Relaxed structures from a DFT study of an O vacancy in a stack of amorphous SiO2 between Mo(110) electrodes with 1.8 more O per nm²

They can include metastable forms and reference structures, such as a clean host or a free molecule. Learned potentials proposed many of the starting structures, and made any amorphous part.

A periodic cell (Mo80O87Si42), relaxed in r2SCAN:
209
Lattice="10.3305 0 0 -0.961 10.8722 0 0.6395 -0.0669 28.3016" pbc="T T T"
Mo 0.228 2.479 0.029
Mo 5.277 3.769 0.042
Mo 2.761 4.271 0.026
Mo 5.062 6.401 0.024
Mo -0.308 7.737 0.009
Mo 8.178 0.405 0.061
Mo 2.947 1.695 0.104
Mo 7.988 3.074 0.051
Mo 2.406 7.176 0.058
Mo 7.315 8.503 0.117
Mo 2.067 9.804 0.083
Mo -0.458 10.723 0.073
Mo 7.681 5.783 0.164
Mo 9.349 1.365 2.224
Mo 6.719 2.064 2.207
Mo 4.127 2.715 2.237
Mo 1.431 3.419 2.226
Mo 9.128 4.083 2.249
Mo 6.49 4.771 2.222
Mo 3.843 5.451 2.188
Mo 1.182 6.131 2.236
Mo 8.895 6.8 2.22
Mo 6.196 7.504 2.193
Mo 3.603 8.153 2.22
Mo 0.955 8.868 2.194
Mo 8.656 9.517 2.187
Mo 5.99 10.241 2.197
Mo 3.407 10.847 2.165
Mo 1.669 0.719 2.277
Mo 8.165 0.362 4.44
Mo 5.531 1.026 4.448
Mo 5.027 6.463 4.447
Mo 2.398 7.15 4.441
Mo -0.246 7.829 4.448
Mo 7.44 8.515 4.434
Mo 4.806 9.18 4.425
Mo 2.875 1.696 4.454
Mo 0.222 2.416 4.485
Mo 7.933 3.065 4.458
Mo 5.281 3.74 4.468
Mo 2.637 4.424 4.453
Mo -0.004 5.122 4.488
Mo 7.677 5.787 4.455
Mo 2.157 9.866 4.452
Mo -0.496 10.561 4.453
Mo 4.349 0.015 6.623
Mo 6.246 7.505 6.632
Mo 0.967 8.859 6.649
Mo 1.656 0.721 6.709
Mo 9.362 1.382 6.746
Mo 6.712 2.054 6.717
Mo 4.059 2.737 6.709
Mo 1.429 3.413 6.701
Mo 9.105 4.107 6.73
Mo 6.474 4.747 6.67
Mo 3.808 5.461 6.681
Mo 1.189 6.124 6.733
Mo 8.865 6.844 6.69
Mo 3.596 8.148 6.692
Mo 8.648 9.549 6.706
Mo 6.013 10.185 6.675
Mo 5.538 0.976 8.762
Mo 2.932 1.611 8.799
Mo -0.062 5.077 8.841
Mo 7.659 5.914 8.8
Mo 5.108 6.444 8.756
Mo 4.798 9.25 8.788
Mo 2.139 9.862 8.771
Mo 8.217 0.452 8.878
Mo 7.807 3.059 8.935
Mo 2.452 7.252 8.95
Mo -0.29 7.88 8.853
Mo -0.443 10.388 8.947
Mo 0.146 2.53 8.964
Mo 5.199 3.904 8.975
Mo 2.566 4.329 8.975
Mo 7.325 8.557 8.989
O 1.829 2.706 10.061
O 9.293 6.281 10.33
O 9.804 0.704 10.437
O 4.056 6.954 10.518
O 6.47 3.295 10.627
Si 4.21 5.351 10.945
O 6.974 8.502 10.911
Si 1.135 8.888 10.851
O 2.649 5.028 11.418
O 0.609 7.671 11.832
Si 9.731 6.589 11.904
O 1.633 9.92 12.015
Si 9.707 0.662 12.086
Si 6.52 4.031 12.083
O 5.253 5.041 12.203
O 8.087 4.576 12.329
Si 7.49 8.637 12.428
O 0.197 5.273 12.495
O 8.893 1.976 12.551
O 8.17 10.114 12.578
Si 1.731 4.777 12.73
O 8.525 7.378 12.693
O 0.799 0.832 12.787
O 1.84 3.209 13.092
O 3.936 9.893 13.124
O 6.723 3.026 13.381
Si 8.366 3.271 13.356
Si 2.364 10.179 13.411
O 6.272 8.621 13.52
Si 1.695 1.741 13.754
O 3.052 0.858 13.89
O 2.366 5.622 13.941
Si 5.073 9.472 14.2
O 1.902 9.183 14.63
O 9.242 3.571 14.684
O 6.576 0.017 14.772
O 0.992 2.008 15.202
O 4.324 8.659 15.402
O 5.339 2.401 15.452
Si 2.385 5.419 15.543
Si 0.097 3.239 15.795
Si 6.3 1.149 15.866
O 3.739 4.59 15.902
Si 2.755 8.523 15.874
O 1.058 4.552 15.992
O 2.387 6.939 16.133
O 7.757 1.656 16.32
Si 4.887 3.599 16.449
O 6.276 4.371 16.875
O 5.597 0.529 17.194
O 9.797 2.762 17.232
O 5.27 6.718 17.378
Si 8.708 1.589 17.618
O 0.334 9.665 17.622
O 9.404 0.135 17.741
O 4.282 2.851 17.756
Si 1.94 9.759 17.804
Si 6.423 5.628 17.881
O 3.185 0.487 17.997
O 7.967 6.099 18.099
Si 4.549 1.314 18.172
Si 9.388 9.991 18.557
Si 4.497 6.566 18.835
O 8.692 8.543 18.8
O 2.925 6.147 18.908
O 7.83 1.75 18.998
O 0.195 6.585 19.082
Si 8.925 6.972 19.121
O 5.592 5.412 19.312
O 2.33 9.159 19.26
O 5.232 1.334 19.637
O 4.788 7.957 19.56
Si 1.598 6.253 19.883
Si 6.778 1.045 20.041
O 9.792 10.703 19.968
O 5.971 10.297 20.097
O 8.379 6.709 20.616
O 1.403 4.862 20.684
Si 5.252 8.978 20.704
Si 2.359 8.93 20.862
O 1.973 7.36 21.009
O 7.01 1.625 21.528
O 3.835 9.308 21.453
Si -0.187 10.522 21.547
O 6.358 8.247 21.622
O 1.232 9.759 21.65
Si 7.425 7.04 21.863
Si 1.273 4.327 22.199
O 8.87 9.728 22.171
O 10.271 3.4 22.323
O 6.613 5.723 22.273
O 0.986 1.005 22.405
O 2.521 3.34 22.609
Si 7.385 1.515 23.083
Si 10.342 2.027 23.203
O 4.9 4.153 23.231
O 8.314 7.45 23.155
O 8.954 1.202 23.274
O 1.257 5.561 23.256
Si 5.797 5.427 23.62
Si 8.482 9 23.568
O 7.228 2.949 23.783
Si 3.567 3.497 23.832
O 6.48 0.437 23.879
O 4.859 6.644 24.076
O 7.146 9.405 24.408
O 9.791 9.239 24.503
O 3.979 2.21 24.73
O 0.444 2.482 24.707
O 4.42 9.056 24.71
Si 1.765 5.618 24.817
O 2.953 4.524 24.917
O 6.794 5.162 24.893
Si 5.712 10.044 24.88
O 2.461 7.101 25.051
Si 4.053 7.534 25.149
Si 7.23 3.645 25.221
O 0.457 5.026 25.654
Si 10.374 3.406 26.034
O 8.65 3.483 25.991
Si 9.847 9.291 26.096
O 6.074 2.96 26.162
Si 4.469 2.327 26.311
O 5.734 10.438 26.465
O 4.595 7.379 26.709
O 9.215 7.926 26.742
O 9.095 10.592 26.727
O 0.996 9.362 26.831
O 2.407 5.548 27.228
Mo 5.442 9.074 28.146
Mo 6.156 0.83 28.232
Mo 0.707 5.113 28.288

A periodic cell (Mo80O87Si42), relaxed in HSE06:
209
Lattice="10.3305 0 0 -0.961 10.8722 0 0.6395 -0.0669 28.3016" pbc="T T T"
Mo 0.236 2.438 0.035
Mo 2.964 1.74 0.123
Mo 8.009 3.087 0.075
Mo 5.327 3.765 0.086
Mo 2.771 4.303 0.095
Mo 7.744 5.862 0.147
Mo 5.112 6.445 0.07
Mo 2.449 7.172 0.077
Mo -0.111 7.76 0.105
Mo 7.391 8.545 0.067
Mo -0.447 10.663 0.078
Mo 8.166 0.44 0.156
Mo 2.099 9.846 0.196
Mo 9.37 1.372 2.217
Mo 6.732 2.085 2.232
Mo 4.15 2.716 2.247
Mo 1.448 3.416 2.223
Mo 9.148 4.088 2.237
Mo 6.521 4.777 2.224
Mo 3.875 5.455 2.188
Mo 1.216 6.119 2.247
Mo 8.911 6.794 2.207
Mo 6.23 7.508 2.183
Mo 3.629 8.152 2.235
Mo 0.987 8.863 2.234
Mo 8.682 9.514 2.189
Mo 6.024 10.239 2.204
Mo 3.429 10.849 2.164
Mo 1.668 0.716 2.271
Mo 8.184 0.367 4.426
Mo 5.559 1.034 4.446
Mo 2.902 1.699 4.431
Mo 7.963 3.069 4.44
Mo 5.305 3.755 4.447
Mo 2.665 4.426 4.435
Mo 7.703 5.791 4.437
Mo 5.05 6.476 4.439
Mo 2.427 7.15 4.431
Mo -0.223 7.832 4.438
Mo 7.461 8.518 4.426
Mo 4.823 9.19 4.416
Mo -0.474 10.572 4.446
Mo 0.243 2.423 4.474
Mo 0.016 5.13 4.467
Mo 2.179 9.872 4.451
Mo 4.37 0.024 6.591
Mo 6.502 4.744 6.643
Mo 3.83 5.461 6.636
Mo 6.254 7.504 6.594
Mo 0.974 8.853 6.619
Mo 1.675 0.719 6.681
Mo 9.378 1.392 6.714
Mo 6.721 2.061 6.684
Mo 4.071 2.733 6.678
Mo 1.452 3.417 6.664
Mo 9.122 4.114 6.708
Mo 1.212 6.125 6.702
Mo 8.879 6.851 6.667
Mo 3.609 8.156 6.674
Mo 8.657 9.552 6.674
Mo 6.035 10.18 6.667
Mo 5.529 0.956 8.697
Mo 2.944 1.619 8.741
Mo 7.67 5.961 8.74
Mo 5.109 6.43 8.69
Mo 4.793 9.262 8.739
Mo 2.136 9.836 8.717
Mo 8.232 0.503 8.811
Mo -0.049 5.09 8.785
Mo -0.283 7.912 8.78
Mo 0.174 2.556 8.896
Mo 7.839 3.009 8.907
Mo 5.213 3.928 8.924
Mo 2.61 4.322 8.913
Mo 2.483 7.235 8.88
Mo -0.435 10.409 8.88
Mo 7.352 8.509 8.968
O 1.849 2.739 9.982
O 9.292 6.263 10.259
O 9.807 0.721 10.381
O 4.053 6.955 10.432
O 6.537 3.377 10.553
Si 1.197 9.018 10.812
Si 4.228 5.358 10.887
O 6.996 8.58 10.861
O 2.684 5.04 11.4
O 0.618 7.712 11.626
Si 9.752 6.638 11.809
Si 9.722 0.705 12.029
Si 6.556 4.079 12.025
O 5.29 5.085 12.136
O 1.619 9.92 12.092
O 8.113 4.614 12.318
O 0.233 5.357 12.445
Si 7.511 8.692 12.381
O 8.908 2.015 12.506
O 8.184 10.166 12.546
O 8.565 7.442 12.609
O 0.815 0.89 12.72
Si 1.749 4.824 12.7
O 1.826 3.259 13.078
O 3.947 9.953 13.156
O 6.727 3.051 13.307
Si 8.368 3.295 13.324
O 6.29 8.664 13.474
Si 2.376 10.225 13.454
Si 1.686 1.784 13.72
O 3.041 0.907 13.892
O 2.373 5.658 13.923
Si 5.097 9.492 14.198
O 9.221 3.58 14.67
O 1.932 9.241 14.684
O 6.611 0.017 14.802
O 0.968 2.028 15.162
O 5.393 2.417 15.443
O 4.353 8.658 15.389
Si 2.391 5.433 15.52
Si 0.089 3.257 15.771
Si 6.329 1.157 15.884
O 3.741 4.591 15.866
Si 2.792 8.533 15.889
O 1.059 4.568 15.956
O 2.407 6.949 16.123
O 7.781 1.644 16.359
Si 4.893 3.61 16.422
O 6.265 4.392 16.87
O 5.596 0.55 17.196
O 9.814 2.78 17.22
O 5.262 6.729 17.389
Si 8.744 1.602 17.645
O 0.364 9.684 17.646
O 4.264 2.858 17.713
O 9.448 0.155 17.784
Si 1.968 9.761 17.834
Si 6.42 5.643 17.877
O 3.216 0.483 18.051
O 7.969 6.108 18.085
Si 4.561 1.343 18.174
Si 9.418 9.988 18.584
Si 4.498 6.574 18.848
O 8.726 8.533 18.79
O 2.93 6.148 18.942
O 7.872 1.77 19.028
O 0.197 6.556 19.12
Si 8.932 6.961 19.117
O 5.6 5.426 19.31
O 2.323 9.144 19.288
O 5.264 1.419 19.625
O 4.786 7.97 19.558
Si 1.606 6.245 19.919
O 9.793 10.662 20.019
Si 6.791 1.083 20.052
O 5.938 10.332 20.08
O 8.349 6.701 20.596
O 1.435 4.864 20.738
Si 5.247 9.005 20.689
Si 2.363 8.924 20.886
O 1.971 7.36 21.038
O 3.841 9.311 21.46
O 7.006 1.627 21.554
O 6.375 8.29 21.588
Si -0.171 10.506 21.596
O 1.251 9.755 21.689
Si 7.385 7.04 21.826
Si 1.306 4.318 22.248
O 6.522 5.758 22.229
O 10.302 3.393 22.346
O 8.909 9.711 22.256
O 0.996 0.997 22.437
O 2.553 3.33 22.652
Si 7.386 1.51 23.108
O 8.265 7.412 23.131
Si 10.346 2.021 23.221
O 8.957 1.2 23.266
O 4.924 4.152 23.283
O 1.279 5.53 23.326
Si 5.809 5.444 23.628
Si 8.435 8.942 23.594
O 7.239 2.927 23.831
O 6.486 0.429 23.905
Si 3.599 3.477 23.875
O 4.879 6.638 24.151
O 7.098 9.363 24.406
O 9.691 9.07 24.612
O 0.421 2.468 24.733
O 4.393 9.053 24.735
O 4.019 2.19 24.763
O 6.885 5.199 24.833
Si 1.797 5.582 24.885
Si 5.688 10.033 24.903
O 2.982 4.49 24.967
O 2.478 7.074 25.102
Si 7.248 3.684 25.236
Si 4.057 7.534 25.197
O 0.491 4.996 25.73
O 8.652 3.498 26.031
Si 10.375 3.375 26.075
O 6.041 3.11 26.175
Si 9.773 8.979 26.189
Si 4.513 2.325 26.342
O 5.73 10.41 26.487
O 4.601 7.421 26.767
O 0.91 9.257 26.836
O 9.279 7.561 26.856
O 8.823 10.059 26.997
O 2.452 5.537 27.253
Mo 5.512 9.085 28.158
Mo 6.15 0.833 28.278
Mo 0.764 5.062 28.294

A periodic cell (Mo80O88Si42), relaxed in HSE06:
210
Lattice="10.3305 0 0 -0.961 10.8722 0 0.6395 -0.0669 28.3016" pbc="T T T"
Mo 0.239 2.459 0.036
Mo 2.971 1.759 0.128
Mo 8.017 3.113 0.075
Mo 5.333 3.784 0.091
Mo 2.774 4.317 0.099
Mo 7.755 5.892 0.131
Mo 5.116 6.464 0.072
Mo 2.453 7.194 0.084
Mo -0.082 7.799 0.108
Mo 7.375 8.573 0.073
Mo -0.442 10.672 0.07
Mo 8.171 0.46 0.157
Mo 2.108 9.878 0.212
Mo 4.397 -0.004 2.165
Mo 9.379 1.39 2.212
Mo 6.738 2.104 2.236
Mo 4.156 2.738 2.25
Mo 1.455 3.435 2.221
Mo 9.15 4.108 2.234
Mo 6.527 4.795 2.223
Mo 3.885 5.475 2.189
Mo 8.915 6.812 2.201
Mo 6.24 7.522 2.187
Mo 3.636 8.172 2.234
Mo 0.989 8.877 2.236
Mo 8.69 9.535 2.188
Mo 6.032 10.262 2.206
Mo 1.674 0.735 2.272
Mo 1.225 6.135 2.251
Mo 8.197 0.383 4.426
Mo 5.57 1.057 4.443
Mo 2.912 1.717 4.433
Mo 7.978 3.092 4.433
Mo 5.314 3.777 4.446
Mo 2.676 4.444 4.435
Mo 7.715 5.813 4.431
Mo 5.062 6.495 4.436
Mo 2.44 7.166 4.43
Mo -0.212 7.854 4.438
Mo 7.473 8.536 4.421
Mo 4.833 9.206 4.417
Mo 2.193 9.892 4.449
Mo -0.463 10.591 4.442
Mo 0.252 2.442 4.468
Mo 0.028 5.151 4.462
Mo 4.373 0.033 6.599
Mo 6.514 4.766 6.64
Mo 3.844 5.483 6.64
Mo 6.272 7.518 6.583
Mo 1.007 8.88 6.611
Mo 1.681 0.741 6.673
Mo 9.393 1.414 6.703
Mo 6.729 2.073 6.674
Mo 4.083 2.753 6.676
Mo 1.461 3.437 6.66
Mo 9.132 4.131 6.69
Mo 1.222 6.142 6.691
Mo 8.893 6.861 6.652
Mo 3.636 8.173 6.66
Mo 8.679 9.566 6.685
Mo 6.053 10.203 6.659
Mo 5.565 0.984 8.701
Mo 2.957 1.641 8.73
Mo 7.698 5.973 8.725
Mo 5.128 6.457 8.703
Mo 4.83 9.261 8.711
Mo 2.165 9.895 8.705
Mo 8.233 0.533 8.812
Mo -0.031 5.106 8.775
Mo -0.24 7.91 8.805
Mo 0.194 2.58 8.869
Mo 7.858 3.015 8.894
Mo 5.223 3.939 8.906
Mo 2.627 4.352 8.913
Mo 2.499 7.278 8.882
Mo 7.364 8.525 8.938
Mo -0.402 10.401 8.861
O 1.855 2.742 9.966
O 9.789 0.644 10.349
O 9.345 6.3 10.255
O 6.497 3.296 10.528
O 4.097 6.944 10.469
O 7.096 8.567 10.84
Si 1.211 8.775 10.782
Si 4.26 5.342 10.876
O 2.691 4.991 11.315
Si 9.785 6.559 11.835
O 0.652 7.648 11.84
O 1.761 9.875 11.861
Si 9.767 0.618 11.993
Si 6.535 3.981 12.008
O 5.284 5.006 12.14
O 8.103 4.485 12.284
O 0.231 5.207 12.367
Si 7.6 8.626 12.363
O 8.898 1.869 12.519
O 0.894 0.86 12.577
Si 1.767 4.727 12.617
O 8.561 7.314 12.621
O 8.35 10.055 12.552
O 1.923 3.178 13.03
O 4.037 9.948 13.042
O 6.702 2.935 13.278
Si 8.345 3.17 13.295
Si 2.443 10.137 13.284
O 6.38 8.676 13.434
Si 1.737 1.697 13.644
O 3.068 0.785 13.811
O 2.37 5.583 13.829
Si 5.122 9.412 14.119
O 1.98 9.068 14.433
O 9.201 3.468 14.634
O 5.51 10.745 14.957
O 0.969 1.92 15.068
O 4.381 8.347 15.088
Si 2.376 5.329 15.419
O 5.382 2.375 15.485
Si 2.845 8.337 15.607
Si 0.088 3.139 15.703
O 3.749 4.542 15.771
O 1.065 4.445 15.866
Si 6.259 1.088 15.972
O 2.35 6.841 16.008
O 7.742 1.557 16.373
Si 4.903 3.621 16.408
O 6.253 4.449 16.839
O 2.74 9.243 16.941
O 9.818 2.687 17.163
O 5.54 0.627 17.348
O 5.224 6.786 17.362
Si 8.703 1.581 17.66
O 0.33 9.825 17.732
O 4.269 2.975 17.751
O 9.357 0.131 17.9
Si 6.383 5.701 17.855
O 7.936 6.154 18.071
Si 1.885 9.985 18.071
O 3.148 0.688 18.267
Si 4.536 1.487 18.297
Si 9.377 10.012 18.685
Si 4.454 6.65 18.82
O 2.892 6.201 18.926
O 8.73 8.54 18.851
O 7.841 1.829 19.04
O 0.172 6.551 19.126
Si 8.91 6.959 19.129
O 5.566 5.511 19.293
O 4.694 8.059 19.529
O 2.202 9.319 19.486
O 5.258 1.593 19.736
Si 1.584 6.258 19.923
Si 6.777 1.156 20.094
O 5.835 10.401 20.108
O 9.797 10.66 20.12
O 8.325 6.667 20.599
O 1.43 4.868 20.736
Si 5.185 9.042 20.695
Si 2.308 8.933 21.034
O 1.939 7.358 21.059
O 6.356 8.306 21.519
O 7.075 1.659 21.592
O 3.814 9.283 21.558
Si -0.201 10.5 21.704
Si 7.338 7.046 21.8
O 1.187 9.697 21.893
Si 1.296 4.326 22.249
O 6.455 5.782 22.213
O 8.83 9.751 22.311
O 10.296 3.395 22.36
O 0.99 1.001 22.519
O 2.545 3.343 22.657
O 8.202 7.416 23.116
Si 7.397 1.54 23.155
Si 10.346 2.048 23.275
O 4.907 4.174 23.309
O 1.26 5.543 23.324
O 8.959 1.228 23.371
Si 5.778 5.478 23.631
Si 8.369 8.931 23.618
O 7.23 2.968 23.849
O 6.474 0.461 23.928
Si 3.581 3.495 23.887
O 4.85 6.676 24.15
O 7.036 9.348 24.432
O 9.634 9.022 24.625
O 4.006 2.21 24.776
O 0.438 2.53 24.768
O 6.87 5.249 24.827
O 4.343 9.092 24.756
Si 1.778 5.608 24.88
Si 5.648 10.059 24.923
O 2.955 4.51 24.972
O 2.455 7.097 25.105
Si 7.236 3.738 25.245
Si 4.031 7.564 25.207
O 0.478 5.05 25.747
O 8.642 3.558 26.04
Si 10.363 3.431 26.099
O 6.028 3.163 26.18
Si 9.742 8.963 26.198
Si 4.512 2.353 26.35
O 5.705 10.437 26.504
O 4.589 7.444 26.77
O 0.886 9.249 26.816
O 9.252 7.553 26.892
O 8.813 10.066 26.997
O 2.465 5.556 27.261
Mo 5.533 9.098 28.164
Mo 6.148 0.857 28.28
Mo 0.777 5.087 28.298
